Relaxed structures from a DFT study of S on N's site at the threading screw (c-type) dislocation in GaN (P63mc)

They can include metastable forms and reference structures, such as a clean host or a free molecule. Learned potentials proposed many of the starting structures, and made any amorphous part.

The defect in the dipole's cell (Ga336N335S, charge +1), relaxed in r2SCAN:
672
Lattice="17.5781 -19.2567 2.5678 20.6375 19.2567 -2.5087 0 0 10.3674" pbc="T T T"
N 15.381 13.298 -1.4
N 16.968 10.532 -1.344
N 23.315 10.562 -1.302
N 24.896 13.331 -1.292
N 20.141 10.55 -1.245
N 18.549 13.309 -1.192
N 21.723 13.323 -1.162
N 23.293 16.094 -0.991
Ga 13.75 8.692 -0.924
Ga 26.518 8.737 -0.882
N 20.118 16.082 -0.947
Ga 15.346 11.445 -0.808
Ga 15.343 5.946 -0.663
Ga 24.92 5.989 -0.67
Ga 16.941 8.698 -0.688
Ga 23.328 8.729 -0.665
Ga 24.924 11.48 -0.73
Ga 20.135 8.715 -0.599
Ga 18.538 11.453 -0.622
Ga 21.732 11.469 -0.597
Ga 16.938 14.196 -0.576
Ga 18.539 5.962 -0.511
Ga 21.73 5.979 -0.51
Ga 20.131 14.208 -0.461
Ga 23.323 14.222 -0.509
N 4.249 3.241 -0.252
Ga 16.951 3.212 -0.329
Ga 20.139 3.226 -0.277
Ga 23.318 3.248 -0.339
Ga 18.524 16.952 -0.238
Ga 21.709 16.963 -0.223
Ga 12.197 0.462 0.017
Ga 15.382 0.467 -0.011
Ga 18.561 0.471 0.004
Ga 21.722 0.484 0.016
Ga 24.844 0.522 0.003
N 32.832 3.275 0.028
N 7.495 3.229 0.055
N 9.263 0.389 0.232
Ga 2.637 2.289 0.233
Ga 23.374 -2.266 0.381
Ga 5.83 2.287 0.351
Ga 34.466 2.273 0.408
N 28.247 -3.173 0.468
Ga 13.824 -2.281 0.48
N 9.053 5.947 0.497
N 31.232 5.988 0.496
Ga 26.551 -2.247 0.609
N 29.54 3.298 0.693
N 10.62 8.699 0.688
N 29.654 8.743 0.745
Ga 24.973 -5.025 0.778
N 8.947 -3.142 0.775
N 10.739 3.212 0.803
N 7.43 -5.921 0.92
Ga 12.243 -5.017 0.908
Ga 10.633 -2.24 0.936
Ga 9.051 2.384 0.869
Ga 31.274 2.612 0.876
Ga 7.394 5.029 0.869
Ga 32.906 5.098 0.871
N 28.036 6.004 0.94
N 12.222 5.941 0.966
N 13.793 8.692 1.031
Ga 10.651 -7.762 1.145
Ga 26.565 -7.794 1.073
N 31.373 -3.162 1.134
Ga 8.985 7.774 1.144
N 26.475 8.748 1.073
N 15.392 11.434 1.145
Ga 28.147 -5.014 1.176
N 24.895 11.503 1.224
N 5.814 -3.162 1.314
N 26.49 3.182 1.35
Ga 29.678 5.115 1.347
N 15.372 5.917 1.294
N 24.898 5.96 1.285
N 16.964 8.683 1.266
N 23.311 8.724 1.289
N 18.554 11.46 1.331
Ga 29.738 -7.8 1.436
Ga 9.063 -4.979 1.363
N 13.8 3.135 1.433
Ga 10.583 5.021 1.386
N 18.551 5.931 1.444
N 21.728 5.949 1.444
N 20.138 8.705 1.354
N 21.725 11.48 1.356
N 16.979 14.217 1.376
N 23.307 14.255 1.445
Ga 7.477 -7.763 1.501
N 34.522 -3.175 1.514
Ga 29.734 -2.206 1.536
Ga 12.163 7.781 1.53
N 20.138 14.235 1.492
N 16.971 3.164 1.627
N 23.329 3.187 1.618
Ga 28.102 7.837 1.557
Ga 13.757 10.527 1.638
Ga 31.325 -5.046 1.666
N 7.163 -0.37 1.66
N 28.265 0.376 1.694
N 20.151 3.179 1.679
Ga 26.518 10.581 1.72
N 18.549 16.991 1.715
N 21.713 17.002 1.731
Ga 5.877 -5.027 1.785
N 4.166 -0.39 1.805
Ga 26.518 5.068 1.829
Ga 15.347 7.777 1.834
Ga 15.372 13.244 1.831
Ga 7.398 -2.25 1.887
N 1.029 -0.41 1.856
N 32.922 -0.388 1.903
N 36.082 -0.412 1.927
N 15.412 0.394 1.945
Ga 28.111 2.309 1.866
Ga 13.751 5.024 1.863
Ga 24.926 7.818 1.853
Ga 16.952 10.519 1.886
Ga 23.333 10.563 1.927
Ga 24.928 13.324 1.937
N 12.249 0.289 1.972
N 18.585 0.419 1.959
N 21.768 0.427 1.973
N 24.962 0.422 1.963
Ga 12.229 2.218 2.05
Ga 18.544 7.787 1.994
Ga 21.736 7.805 2.002
Ga 20.142 10.543 1.985
Ga 18.548 13.278 2.036
N 29.541 -0.283 2.063
Ga 16.948 5.039 2.094
Ga 23.331 5.064 2.088
Ga 21.736 13.301 2.068
Ga 4.252 -2.278 2.187
Ga 32.907 -2.318 2.168
N 2.62 2.352 2.189
Ga 20.142 5.051 2.162
Ga 23.325 16.058 2.237
N 15.397 -16.027 2.319
N 18.612 -16.02 2.254
N 17.016 -2.336 2.276
N 20.208 -2.325 2.259
N 23.411 -2.322 2.34
Ga 8.805 0.344 2.307
Ga 15.379 2.287 2.314
Ga 24.929 2.321 2.293
N 5.806 2.38 2.3
Ga 20.134 16.037 2.281
N 13.836 -2.36 2.431
Ga 18.56 2.3 2.395
Ga 21.745 2.31 2.398
N 34.446 2.345 2.364
N 17.006 -13.286 2.507
N 20.214 -13.283 2.51
N 18.615 -5.069 2.482
N 21.812 -5.064 2.53
N 18.611 -10.547 2.606
N 17.014 -7.808 2.629
N 20.214 -7.806 2.614
N 15.42 -5.077 2.583
N 26.645 -2.343 2.585
Ga 2.608 0.463 2.591
Ga 5.72 0.475 2.583
N 13.813 -13.261 2.661
N 23.426 -13.291 2.688
N 15.412 -10.54 2.687
N 21.816 -10.547 2.681
N 25.009 -5.053 2.733
Ga 13.844 -0.458 2.75
Ga 17.002 -0.453 2.697
Ga 20.175 -0.445 2.702
Ga 23.356 -0.433 2.734
Ga 26.55 -0.435 2.743
Ga 34.514 0.444 2.714
Ga 37.671 0.453 2.675
Ga 31.381 0.555 2.682
Ga 17.024 -16.971 2.809
N 13.815 -7.809 2.797
N 23.414 -7.803 2.75
N 8.965 2.27 2.825
N 31.243 2.459 2.758
N 7.422 5.059 2.822
N 32.857 5.099 2.824
N 25.016 -10.555 2.911
N 12.204 -10.526 2.918
N 12.232 -5.087 2.86
N 10.678 -2.42 2.896
N 26.601 -7.806 3.028
Ga 18.614 -3.2 2.976
Ga 21.798 -3.192 3.011
Ga 4.206 3.213 2.975
Ga 15.429 -14.218 3.135
Ga 18.613 -14.218 3.063
Ga 21.796 -14.22 3.146
N 10.61 -7.764 3.102
N 28.2 -5.072 3.132
Ga 15.443 -3.207 3.065
Ga 10.717 -0.533 3.104
N 9.031 7.763 3.102
Ga 17.021 -11.465 3.24
Ga 20.204 -11.465 3.239
Ga 17.028 -5.956 3.203
Ga 20.207 -5.952 3.179
Ga 24.993 -3.173 3.183
Ga 15.435 -8.708 3.344
Ga 18.615 -8.71 3.255
Ga 21.797 -8.709 3.319
Ga 23.387 -5.947 3.305
N 9.009 -4.986 3.324
Ga 7.379 3.179 3.268
Ga 32.924 3.235 3.28
N 10.628 4.968 3.347
N 29.628 5.068 3.3
Ga 23.384 -11.471 3.399
Ga 13.841 -11.441 3.396
N 29.786 -7.806 3.392
Ga 13.854 -5.966 3.384
Ga 12.302 -3.236 3.363
Ga 24.972 -8.718 3.531
N 7.431 -7.747 3.458
N 29.928 -2.485 3.483
N 12.205 7.748 3.488
N 28.065 7.813 3.513
Ga 12.242 -8.689 3.575
Ga 26.552 -5.962 3.594
N 31.417 -5.098 3.615
N 13.792 10.521 3.593
Ga 10.653 -11.436 3.694
Ga 10.656 -5.924 3.728
N 5.843 -4.976 3.743
Ga 28.183 -3.246 3.687
Ga 8.98 5.921 3.722
Ga 31.295 5.969 3.723
N 26.486 10.574 3.675
N 7.428 -2.169 3.846
N 27.956 2.266 3.81
N 13.797 4.983 3.82
N 26.463 5.05 3.784
N 15.379 7.76 3.789
N 24.896 7.807 3.807
N 16.969 10.529 3.839
N 15.383 13.289 3.784
Ga 9.063 -8.679 3.907
Ga 28.149 -8.722 3.86
Ga 29.603 3.254 3.916
N 18.555 7.777 3.947
Ga 10.572 8.69 3.916
N 20.142 10.549 3.938
N 23.314 10.564 3.881
N 24.895 13.333 3.893
Ga 29.749 -5.981 4.019
Ga 9.08 -3.159 3.979
N 12.242 2.175 3.994
Ga 10.565 3.135 3.996
N 16.968 5.01 4.048
N 23.306 5.041 4.041
N 21.727 7.794 3.954
Ga 29.702 8.735 3.973
N 18.552 13.305 3.99
N 21.723 13.323 4.022
Ga 7.478 -5.921 4.148
N 32.994 -2.286 4.103
N 4.254 -2.231 4.143
Ga 29.72 -0.695 4.108
N 20.141 5.026 4.115
N 24.873 2.288 4.244
Ga 12.154 5.926 4.193
Ga 28.096 5.998 4.179
N 20.118 16.081 4.237
N 23.293 16.095 4.193
N 15.383 2.246 4.267
N 18.558 2.265 4.349
Ga 13.75 8.689 4.26
Ga 26.515 8.742 4.304
Ga 31.397 -3.326 4.378
N 21.727 2.276 4.351
Ga 15.348 11.438 4.376
Ga 5.897 -3.172 4.54
N 2.645 0.502 4.543
N 5.848 0.536 4.515
Ga 15.344 5.945 4.521
Ga 24.916 5.994 4.515
Ga 16.942 8.696 4.496
Ga 23.327 8.73 4.519
Ga 24.923 11.483 4.454
N 31.317 0.4 4.643
N 37.675 0.491 4.628
Ga 26.494 3.264 4.583
Ga 20.135 8.714 4.585
Ga 18.539 11.45 4.561
Ga 21.732 11.469 4.586
Ga 16.94 14.189 4.603
Ga 34.535 -3.247 4.744
N 13.776 -0.508 4.706
N 16.976 -0.49 4.652
N 20.155 -0.483 4.655
N 23.307 -0.479 4.685
N 26.386 -0.483 4.7
N 34.504 0.482 4.661
Ga 13.742 3.197 4.656
Ga 18.539 5.961 4.673
Ga 21.729 5.979 4.674
Ga 20.131 14.207 4.722
Ga 23.323 14.223 4.674
N 17.008 -16.917 4.766
Ga 23.316 3.247 4.846
N 18.599 -3.226 4.93
Ga 7.507 -0.401 4.899
Ga 27.99 0.514 4.891
N 4.249 3.24 4.932
Ga 16.951 3.211 4.854
Ga 20.139 3.225 4.907
Ga 18.523 16.948 4.946
N 18.605 -14.174 5.017
N 15.392 -3.23 5.021
N 21.803 -3.224 4.968
Ga 4.261 -0.448 5.039
Ga 21.708 16.963 4.96
N 15.407 -14.177 5.091
N 21.801 -14.167 5.099
N 20.211 -5.964 5.133
N 25.011 -3.222 5.144
Ga 1.063 -0.463 5.085
Ga 32.906 -0.523 5.057
N 10.464 -0.404 5.085
N 17.007 -11.439 5.194
N 20.209 -11.438 5.192
N 18.61 -8.702 5.209
N 17.006 -5.964 5.156
Ga 36.098 -0.482 5.156
Ga 12.197 0.462 5.201
Ga 15.382 0.467 5.173
Ga 18.563 0.471 5.187
Ga 21.729 0.484 5.199
Ga 24.867 0.515 5.176
N 7.495 3.228 5.239
N 32.847 3.238 5.218
N 15.406 -8.698 5.298
N 21.814 -8.706 5.273
N 13.796 -5.958 5.34
N 23.416 -5.967 5.262
N 12.166 -3.202 5.326
N 23.41 -11.452 5.352
N 13.808 -11.43 5.35
N 9.263 0.389 5.416
Ga 2.637 2.288 5.417
Ga 15.432 -16.053 5.543
Ga 18.609 -16.047 5.482
N 12.2 -8.692 5.531
N 25.012 -8.725 5.487
Ga 17.006 -2.282 5.505
Ga 20.191 -2.279 5.487
Ga 5.829 2.286 5.535
N 26.609 -5.974 5.552
N 28.221 -3.207 5.645
Ga 23.375 -2.266 5.564
Ga 34.481 2.259 5.592
Ga 17.019 -13.296 5.737
Ga 20.198 -13.294 5.74
N 10.609 -11.449 5.65
N 10.59 -5.928 5.687
Ga 18.611 -5.033 5.712
Ga 13.824 -2.28 5.664
N 9.052 5.946 5.681
N 31.238 5.973 5.679
Ga 18.611 -10.541 5.837
N 28.197 -8.734 5.818
Ga 20.205 -7.787 5.844
Ga 15.427 -5.034 5.814
Ga 21.795 -5.031 5.759
Ga 26.549 -2.245 5.79
Ga 31.279 2.306 5.819
Ga 13.848 -13.28 5.897
Ga 23.378 -13.304 5.915
Ga 15.432 -10.535 5.919
Ga 21.794 -10.544 5.91
N 9.02 -8.689 5.863
Ga 17.022 -7.785 5.861
N 29.586 3.227 5.85
N 10.62 8.696 5.872
N 29.658 8.736 5.929
Ga 13.836 -7.782 6.028
Ga 23.388 -7.791 5.979
N 29.792 -5.965 5.977
Ga 24.973 -5.027 5.959
N 8.946 -3.141 5.959
N 10.739 3.211 5.987
Ga 24.977 -10.562 6.139
Ga 12.243 -10.529 6.146
N 7.429 -5.919 6.104
Ga 12.244 -5.016 6.092
Ga 10.633 -2.239 6.12
Ga 9.051 2.383 6.052
Ga 7.394 5.029 6.053
Ga 32.887 5.045 6.059
N 12.222 5.94 6.149
N 28.066 5.972 6.133
N 13.793 8.69 6.215
Ga 10.651 -7.759 6.329
Ga 26.561 -7.801 6.255
N 31.389 -3.193 6.307
Ga 8.985 7.772 6.328
N 26.485 8.736 6.259
N 15.392 11.432 6.329
Ga 28.135 -5.042 6.352
N 16.965 8.682 6.45
N 24.899 11.499 6.409
Ga 9.063 -4.977 6.547
N 5.813 -3.161 6.498
N 26.505 3.17 6.541
Ga 29.715 5.041 6.518
N 15.372 5.916 6.477
N 24.906 5.955 6.47
N 20.14 8.703 6.538
N 23.315 8.721 6.473
N 18.557 11.455 6.514
N 21.727 11.478 6.539
Ga 29.739 -7.806 6.619
Ga 29.703 -2.31 6.635
N 13.8 3.134 6.617
Ga 10.583 5.02 6.569
N 18.552 5.931 6.628
N 21.731 5.947 6.628
N 16.984 14.203 6.557
N 23.309 14.253 6.629
Ga 7.476 -7.761 6.686
N 34.528 -3.186 6.7
Ga 12.163 7.779 6.714
Ga 28.114 7.816 6.739
N 20.14 14.233 6.676
N 7.162 -0.369 6.844
N 16.971 3.164 6.811
N 23.332 3.184 6.802
Ga 13.758 10.524 6.822
Ga 31.329 -5.061 6.857
N 28.218 0.361 6.857
N 20.152 3.179 6.862
Ga 26.523 10.573 6.903
N 18.552 16.988 6.901
N 21.716 17.002 6.914
Ga 5.876 -5.026 6.969
N 1.023 -0.41 7.039
N 4.164 -0.389 6.989
N 32.875 -0.411 7.038
Ga 28.137 2.295 7.037
Ga 13.751 5.023 7.047
Ga 26.529 5.059 7.01
Ga 15.347 7.776 7.018
Ga 24.93 7.813 7.037
Ga 15.371 13.242 7.016
Ga 7.397 -2.25 7.071
N 36.064 -0.418 7.114
N 29.492 -0.344 7.145
N 15.412 0.394 7.129
N 18.585 0.418 7.143
N 24.964 0.414 7.14
Ga 16.953 10.518 7.07
Ga 23.335 10.56 7.111
Ga 24.931 13.321 7.12
N 12.249 0.288 7.156
N 21.767 0.427 7.156
Ga 12.229 2.218 7.234
Ga 18.545 7.787 7.178
Ga 21.739 7.804 7.185
Ga 20.144 10.54 7.169
Ga 18.553 13.27 7.221
Ga 32.91 -2.328 7.316
Ga 16.949 5.039 7.278
Ga 20.143 5.05 7.346
Ga 23.335 5.061 7.272
Ga 21.738 13.299 7.252
N 18.612 -16.022 7.438
Ga 4.251 -2.278 7.371
N 20.207 -2.326 7.443
N 2.619 2.352 7.373
Ga 23.327 16.057 7.42
N 15.403 -16.027 7.5
N 17.016 -2.336 7.46
N 23.408 -2.324 7.523
Ga 8.805 0.344 7.491
Ga 15.379 2.287 7.497
Ga 24.933 2.315 7.472
N 5.805 2.381 7.484
Ga 20.139 16.034 7.465
N 13.836 -2.361 7.615
Ga 18.56 2.299 7.579
Ga 21.746 2.309 7.582
N 34.445 2.332 7.551
N 17.004 -13.287 7.691
N 20.213 -13.284 7.694
N 18.613 -5.07 7.666
N 21.81 -5.065 7.713
Ga 31.279 0.456 7.654
N 18.609 -10.548 7.79
N 17.012 -7.81 7.814
N 20.213 -7.807 7.797
N 15.419 -5.078 7.767
N 26.638 -2.348 7.773
Ga 2.605 0.463 7.773
Ga 5.718 0.475 7.766
N 31.246 2.353 7.807
N 13.8 -13.28 7.852
N 23.425 -13.293 7.872
N 15.407 -10.546 7.872
N 21.815 -10.548 7.864
N 23.412 -7.805 7.934
N 25.006 -5.059 7.915
Ga 13.844 -0.459 7.934
Ga 17.001 -0.453 7.881
Ga 20.174 -0.446 7.885
Ga 23.353 -0.435 7.915
Ga 26.533 -0.439 7.945
Ga 34.478 0.432 7.87
Ga 37.661 0.452 7.852
Ga 17.025 -16.974 7.992
N 13.814 -7.812 7.981
N 12.232 -5.088 8.044
N 8.965 2.27 8.008
N 7.422 5.059 8.006
N 32.846 5.065 8.012
N 25.014 -10.56 8.094
N 12.203 -10.531 8.102
N 10.678 -2.42 8.08
Ga 18.611 -14.22 8.246
N 26.595 -7.819 8.211
Ga 15.442 -3.208 8.249
Ga 18.613 -3.201 8.16
Ga 21.795 -3.193 8.196
Ga 4.204 3.213 8.159
Ga 15.426 -14.223 8.32
Ga 21.794 -14.222 8.33
N 10.61 -7.766 8.286
N 28.184 -5.115 8.31
Ga 10.717 -0.534 8.288
N 9.031 7.764 8.285
Ga 17.019 -11.467 8.424
Ga 20.203 -11.466 8.423
Ga 18.614 -8.711 8.439
Ga 17.027 -5.958 8.386
Ga 20.205 -5.953 8.363
Ga 24.985 -3.179 8.366
Ga 32.864 3.177 8.413
Ga 15.433 -8.712 8.528
Ga 21.795 -8.71 8.503
Ga 23.383 -5.949 8.489
N 9.01 -4.988 8.508
Ga 12.302 -3.237 8.547
Ga 7.379 3.179 8.452
N 10.627 4.969 8.531
N 29.64 5.027 8.48
Ga 13.834 -11.455 8.58
Ga 23.382 -11.473 8.583
N 7.434 -7.75 8.642
N 29.787 -7.812 8.576
Ga 13.854 -5.968 8.568
N 29.891 -2.589 8.576
Ga 24.967 -8.725 8.716
N 12.205 7.749 8.672
N 28.07 7.801 8.694
Ga 12.241 -8.695 8.759
Ga 26.537 -5.983 8.783
N 31.418 -5.095 8.808
N 13.792 10.524 8.778
Ga 10.654 -11.452 8.877
Ga 10.656 -5.927 8.911
N 5.845 -4.978 8.926
Ga 28.144 -3.31 8.876
Ga 8.98 5.922 8.905
Ga 31.294 5.954 8.901
N 26.488 10.569 8.858
Ga 28.148 -8.726 9.044
N 7.429 -2.169 9.029
N 27.977 2.238 9.007
N 13.797 4.984 9.004
N 26.467 5.037 8.965
N 15.378 7.761 8.973
N 24.899 7.802 8.991
Ga 9.065 -8.685 9.09
Ga 29.429 -0.862 9.072
Ga 29.627 3.214 9.103
N 18.555 7.778 9.13
N 21.727 7.794 9.138
Ga 10.572 8.692 9.099
Ga 29.75 -5.989 9.206
Ga 9.08 -3.161 9.163
N 12.242 2.176 9.178
Ga 10.565 3.136 9.179
N 16.968 5.011 9.232
N 23.307 5.041 9.224
Ga 29.703 8.73 9.156
Ga 7.479 -5.924 9.331
N 33.005 -2.305 9.275
N 4.255 -2.231 9.326
N 20.141 5.027 9.299
N 24.873 2.284 9.423
Ga 12.154 5.927 9.377
Ga 28.1 5.984 9.352
N 15.383 2.246 9.451
N 18.558 2.265 9.533
N 21.726 2.276 9.535
Ga 31.378 -3.314 9.568
Ga 5.898 -3.173 9.723
N 2.651 0.503 9.726
N 5.85 0.537 9.698
N 16.974 -0.491 9.835
N 20.151 -0.483 9.839
N 34.538 0.488 9.829
N 37.692 0.497 9.806
Ga 13.742 3.198 9.84
Ga 26.5 3.253 9.762
N 17.004 -16.918 9.949
Ga 34.548 -3.274 9.923
N 13.775 -0.508 9.889
N 23.296 -0.481 9.866
N 26.356 -0.478 9.909
S 31.176 0.412 9.995
N 18.599 -3.227 10.114
Ga 7.508 -0.401 10.083
Ga 27.968 0.507 10.11
N 18.604 -14.175 10.2
N 15.392 -3.231 10.205
N 21.802 -3.225 10.152
Ga 4.264 -0.448 10.223
N 15.404 -14.184 10.275
N 21.801 -14.167 10.283
N 17.005 -5.966 10.34
N 20.211 -5.965 10.317
N 25.011 -3.223 10.327
Ga 33.091 -0.628 10.315
Ga 1.073 -0.463 10.268
Ga 36.134 -0.481 10.337
N 10.464 -0.405 10.268
N 17.006 -11.442 10.378
N 20.208 -11.438 10.376
N 18.609 -8.703 10.392
N 23.417 -5.967 10.445
N 23.41 -11.451 10.536
N 13.804 -11.442 10.534
N 15.405 -8.702 10.481
N 21.814 -8.706 10.457
N 13.796 -5.96 10.524
N 12.166 -3.203 10.51
Ga 15.422 -16.061 10.728
Ga 18.606 -16.049 10.666
N 12.199 -8.697 10.715
N 25.014 -8.722 10.672
N 26.616 -5.963 10.741
Ga 17.005 -2.283 10.689
Ga 20.19 -2.279 10.671
N 10.609 -11.46 10.834
Ga 17.016 -13.3 10.92
Ga 20.197 -13.295 10.923
N 10.591 -5.93 10.871
Ga 18.61 -5.034 10.896
Ga 21.795 -5.032 10.943
Ga 18.61 -10.542 11.02
N 9.021 -8.694 11.046
N 28.198 -8.732 11.001
Ga 17.02 -7.788 11.044
Ga 20.204 -7.788 11.028
Ga 15.426 -5.035 10.997
Ga 13.837 -13.298 11.071
Ga 23.378 -13.304 11.098
Ga 15.427 -10.541 11.101
Ga 21.794 -10.544 11.094
Ga 13.835 -7.784 11.211
Ga 23.388 -7.791 11.163
N 29.791 -5.959 11.161
Ga 24.978 -10.559 11.323
Ga 12.241 -10.536 11.328
